Relaxed point defects in NdNi6Ge4 (P-6m2)

Each is one defect in a periodic cell, named by the atoms that it adds and removes. Nearby atoms may have rearranged, and its site needn't be the most stable one. Unless it was free, the lattice is the bulk crystal's, which may come from another functional.

One interstitial Si atom (Ge24Nd6Ni36Si), relaxed in r2SCAN with the lattice free:
67
Lattice="6.8332 -0.0023 7.6345 -3.432 5.9062 7.6465 -3.4309 -5.9088 7.649" pbc="T T T"
Nd 0.031 -0.027 3.804
Ni 0.082 2.597 5.309
Ge 0.036 -2.292 5.726
Ni -2.096 -1.244 5.745
Ni 2.16 -1.239 5.707
Ge -1.959 1.133 5.75
Ge 2.048 1.119 5.726
Nd -3.425 -5.854 7.646
Ni -1.262 -3.151 7.636
Ni 1.376 -3.14 7.64
Ge -3.383 -2.072 7.644
Ge 3.443 -1.945 7.627
Nd 0.056 0.041 7.615
Ni -3.39 0.464 7.602
Ni 3.456 0.451 7.623
Ni -2.111 2.767 7.636
Ge 0.043 3.841 7.607
Ni -2.087 -1.095 9.347
Ge -1.384 -4.807 9.51
Ge 0.023 -2.287 9.525
Ni 2.147 -1.24 9.542
Ni 4.724 -1.217 9.536
Ge 2.051 1.137 9.525
Ge -1.957 1.223 9.508
Ge 4.874 1.155 9.513
Ni 0.059 2.431 9.514
Ge -3.431 3.616 9.532
Ni -1.279 4.639 9.505
Ni -3.345 -3.31 9.951
Ni 0.176 -5.623 11.449
Ni -0.998 -3.516 11.433
Ni 1.415 -3.228 11.435
Si -2.216 -1.772 11.436
Ni -3.326 0.398 11.432
Ni -2.095 2.738 11.442
Ge 0.003 3.871 11.436
Ge 3.464 -2.034 11.456
Ge -4.544 -1.723 11.468
Nd 0.085 0.065 11.452
Ni 3.294 0.287 11.45
Ni 4.438 2.394 11.459
Ni -4.712 2.699 11.459
Ni 2.039 2.67 11.457
Ge 1.427 -4.756 13.363
Ni 3.434 -3.479 13.367
Ge -0.011 -2.3 13.352
Ni 2.142 -1.259 13.376
Ge 2.043 1.133 13.38
Ge -4.821 1.19 13.386
Ge -1.971 1.234 13.379
Ni 0.049 2.451 13.389
Ge 3.409 3.606 13.388
Ni 1.304 4.677 13.362
Ni -2.136 -1.078 13.519
Ni -4.753 -1.125 13.64
Ni 1.325 -3.175 15.25
Ni -1.3 -3.188 15.26
Nd 0.004 0.006 15.265
Ni -3.393 0.465 15.297
Ni 2.071 2.752 15.264
Ni 2.128 -1.112 16.929
Ge 0.013 -2.317 17.162
Ni -2.115 -1.249 17.166
Ge -2.005 1.143 17.165
Ge 2.012 1.199 17.158
Ni -0.001 2.448 17.158
Nd -0.057 0.045 19.087
